Relaxed surfaces of LiAlO2 (R-3m)

Miller indices refer to the conventional cell with roughly a = 2.8 Å, c = 14.2 Å. A slab's termination, or an adsorbate's site, needn't be the most stable one. Unless it was free, the lattice is the bulk crystal's, which may come from another functional.

A (10-14) slab (7 Al, 7 Li and 14 O atoms), relaxed in r2SCAN:
28
Lattice="2.7969 0 0 0 5.7195 0 0 0 26.2391" pbc="T T F"
Li 1.398 1.652 7.05
O 0 3.207 6.996
Al 1.398 4.385 7.224
O 0 5.71 7.188
Al 0 0.129 9.111
Li 0 2.959 9.137
O 1.398 4.542 9.076
O 1.398 1.416 9.2
O 0 0.204 11.026
Al 1.398 1.488 11.123
Li 1.398 4.352 11.119
O 0 2.784 11.212
O 1.398 1.565 13.03
Li 0 0 13.12
Al 0 2.86 13.12
O 1.398 4.155 13.209
O 0 2.936 15.027
Li 1.398 1.367 15.12
Al 1.398 4.231 15.116
O 0 5.516 15.213
O 1.398 4.304 17.039
Li 0 2.76 17.102
Al 0 5.59 17.128
O 1.398 1.177 17.163
Al 1.398 1.335 19.015
O 0 0.01 19.051
O 0 2.512 19.243
Li 1.398 4.067 19.189

A (10-17) slab (14 Al, 14 Li and 28 O atoms), relaxed in r2SCAN:
56
Lattice="5.5937 0 0 -1.3984 7.3637 0 0 0 24.929" pbc="T T F"
Li 4.196 6.952 7.11
O 2.833 5.744 7.549
O -0.034 5.746 7.55
Al 1.398 4.552 7.925
Al 4.197 4.487 7.986
O 0.011 3.311 8.052
O 2.787 3.318 8.069
Li 4.15 1.915 8.592
Li 1.432 1.951 8.587
O -0.001 0.359 9.017
O 2.798 0.381 9.102
Al 0.017 6.478 9.33
Al 2.781 6.475 9.331
O 1.398 5.205 9.668
O 4.197 5.198 9.698
Li 0.009 3.718 10.189
Li 2.788 3.727 10.193
O 1.394 2.245 10.644
O 4.2 2.244 10.64
Al 0 0.967 10.895
Al 2.797 0.965 10.9
O -0.01 7.073 11.158
O 2.807 7.071 11.161
Li 1.393 5.585 11.694
Li 4.201 5.587 11.68
O 0.002 4.094 12.211
O 2.795 4.094 12.212
Al 1.396 2.822 12.468
Al 4.197 2.827 12.461
O -0.002 1.555 12.718
O 2.799 1.556 12.717
Li 1.393 0.062 13.249
Li 4.201 0.064 13.235
O 1.388 5.942 13.768
O 4.205 5.94 13.771
Al 0 4.682 14.034
Al 2.797 4.684 14.029
O 1.394 3.405 14.289
O 4.2 3.405 14.285
Li -0.009 1.932 14.74
Li 2.806 1.922 14.736
O 1.397 0.451 15.231
O 4.196 0.444 15.261
Al 1.414 6.538 15.598
Al 4.178 6.535 15.599
O 2.795 5.268 15.827
O 0.001 5.291 15.912
Li 1.444 3.734 16.337
Li 4.162 3.698 16.342
Al 1.396 1.162 16.943
O -0.011 2.338 16.877
O 2.806 2.331 16.86
Al 4.195 1.097 17.004
O -1.364 7.267 17.379
O 1.363 7.269 17.38
Li -0.001 6.061 17.819
